Relaxed structures: F-43m CdSe(110) on F-43m SiC(110)

1 cell of CdSe(110) on 2 of SiC(110), with [1-10] along [001]; the film is strained by +0.7% and +0.7% in the plane and −0.6% along its normal. The learned potential PET-MAD placed the film on the substrate, for up to three pairs of terminations. DFT then relaxed up to 6 Å on each side of the interface, with the rest of the substrate held and the rest of the film rigid, and the same atoms of each slab alone.

The interface (24 C, 11 Cd, 11 Se and 24 Si atoms), relaxed in r2SCAN+rVV10:
70
Lattice="0 4.3503 0 -6.1523 0 0 0 0 53.76" pbc="T T F"
C -3.079 1.129 6.592
C -0.002 1.129 6.592
Si -4.618 1.952 6.83
Si -1.542 1.952 6.83
Si -3.077 0.003 8.061
Si -0.001 0.003 8.061
C -4.616 3.291 8.099
C -1.54 3.291 8.099
C -3.078 1.085 9.643
C -0.002 1.085 9.643
Si -4.616 2.173 9.67
Si -1.539 2.173 9.67
Si -3.077 0.003 11.184
Si -0.001 0.003 11.184
C -4.616 3.267 11.188
C -1.54 3.267 11.188
C -3.076 1.088 12.723
C 0 1.088 12.723
Si -4.614 2.175 12.723
Si -1.538 2.175 12.723
Si -3.076 0 14.261
Si 0 0 14.261
C -4.614 3.263 14.261
C -1.538 3.263 14.261
C -3.076 1.088 15.799
C 0 1.088 15.799
Si -4.614 2.175 15.799
Si -1.538 2.175 15.799
Si -3.076 0 17.337
Si 0 0 17.337
C -4.614 3.263 17.337
C -1.538 3.263 17.337
C -3.077 1.087 18.884
C 0 1.094 18.871
Si -4.61 2.178 18.879
Si -1.544 2.179 18.878
Si -3.073 0.002 20.431
C -4.612 3.261 20.418
C -1.543 3.256 20.412
Si -0.004 4.341 20.388
C -0.001 1.118 21.937
C -3.075 1.102 22
Si -4.606 2.169 21.974
Si -1.545 2.184 21.996
Si -0.034 4.151 23.205
C -4.625 3.314 23.448
C -1.526 3.271 23.476
Si -3.035 4.263 23.474
Cd -4.781 2.689 25.579
Se -3.189 0.626 25.735
Cd -1.474 0.565 27.719
Se -0.019 2.744 27.763
Se -3.062 0.586 29.845
Cd -4.558 2.762 29.865
Cd -1.507 0.586 31.988
Se -6.14 2.761 31.987
Se -3.063 0.586 34.134
Cd -4.583 2.761 34.135
Cd -1.507 0.586 36.282
Se -6.14 2.761 36.281
Se -3.063 0.586 38.428
Cd -4.583 2.761 38.428
Cd -1.507 0.586 40.575
Se -6.14 2.761 40.575
Se -3.021 0.597 42.749
Cd -4.545 2.772 42.668
Se -6.125 2.782 44.811
Cd -1.492 0.607 44.973
Cd -4.109 2.784 46.453
Se -2.904 0.608 47.176

The strained slab of F-43m CdSe(110) alone (11 Cd and 11 Se atoms), relaxed in r2SCAN+rVV10:
22
Lattice="0 4.3503 0 -6.1523 0 0 0 0 35.84" pbc="T T F"
Se -2.923 0.602 7.027
Cd -4.124 2.778 7.75
Cd -1.505 0.599 9.228
Se -6.138 2.775 9.392
Se -3.036 0.592 11.447
Cd -4.558 2.767 11.532
Cd -1.523 0.579 13.625
Se -0.004 2.754 13.624
Se -3.08 0.579 15.771
Cd -4.599 2.754 15.771
Cd -1.523 0.579 17.918
Se -0.004 2.754 17.918
Se -3.08 0.579 20.065
Cd -4.599 2.754 20.065
Cd -1.523 0.579 22.212
Se -0.004 2.754 22.212
Cd -4.562 2.765 24.305
Se -3.037 0.591 24.386
Se -6.141 2.775 26.448
Cd -1.509 0.6 26.61
Cd -4.125 2.777 28.089
Se -2.92 0.601 28.813
